Relaxed point defects in TaPd5Au2 (I4/mmm)

Each is one defect in a periodic cell, named by the atoms that it adds and removes. Nearby atoms may have rearranged, and its site needn't be the most stable one. Unless it was free, the lattice is the bulk crystal's, which may come from another functional.

One Au vacancy (Au17Pd45Ta9), relaxed in r2SCAN:
71
Lattice="5.9894 5.9894 7.8969 5.9894 -5.9894 7.8969 23.9576 0 15.7938" pbc="T T T"
Ta 0 0 0.001
Pd 1.986 0 1.847
Au 3.971 0 4.013
Pd 5.989 0 6.043
Ta 5.989 -2.001 7.896
Pd 7.988 0 7.902
Pd 11.979 0 7.897
Ta 5.989 2.001 7.896
Pd 9.968 -3.999 9.759
Pd 7.98 -2.01 9.759
Pd 11.979 -2 9.76
Pd 9.979 0 9.76
Pd 13.979 0 9.76
Pd 7.98 2.01 9.759
Pd 11.979 2 9.76
Pd 9.968 3.999 9.759
Au 11.979 -4.003 11.78
Au 11.979 0 11.774
Au 15.982 0 11.78
Au 11.979 4.003 11.78
Au 9.968 -2.011 11.91
Au 13.99 -2.011 11.91
Au 9.968 2.011 11.91
Au 13.99 2.011 11.91
Pd 13.986 -4 13.931
Pd 11.979 -2.004 13.927
Pd 15.978 -2.007 13.931
Pd 13.983 0 13.927
Pd 17.968 0 13.94
Pd 11.979 2.004 13.927
Pd 15.978 2.007 13.931
Pd 13.986 4 13.931
Ta 15.976 -3.997 15.788
Pd 13.976 -1.997 15.782
Pd 17.968 -1.998 15.799
Ta 15.967 0 15.793
Ta 19.969 0 15.793
Pd 13.976 1.997 15.782
Pd 17.968 1.998 15.799
Ta 15.976 3.997 15.788
Pd 23.958 -1.986 17.641
Pd 21.972 0 17.641
Pd 23.958 1.986 17.641
Pd 21.967 -3.979 17.656
Pd 19.979 -1.991 17.656
Pd 17.968 0 17.651
Pd 19.979 1.991 17.656
Pd 21.967 3.979 17.656
Au 22.037 -1.92 19.683
Au 25.878 -1.92 19.683
Au 22.037 1.92 19.683
Au 25.878 1.92 19.683
Au 23.958 -3.971 19.807
Au 19.986 0 19.807
Au 23.958 3.971 19.807
Pd 25.947 -3.983 21.828
Pd 23.958 -1.978 21.825
Pd 27.94 -1.99 21.828
Pd 21.98 0 21.825
Pd 25.935 0 21.825
Pd 23.958 1.978 21.825
Pd 27.94 1.99 21.828
Pd 25.947 3.983 21.828
Pd 27.95 -3.992 23.679
Ta 25.95 -1.992 23.685
Pd 27.949 0 23.696
Ta 25.95 1.992 23.685
Pd 27.95 3.992 23.679
Pd 29.947 0 25.548
Au 31.934 0 27.574
Pd 33.933 0 29.721
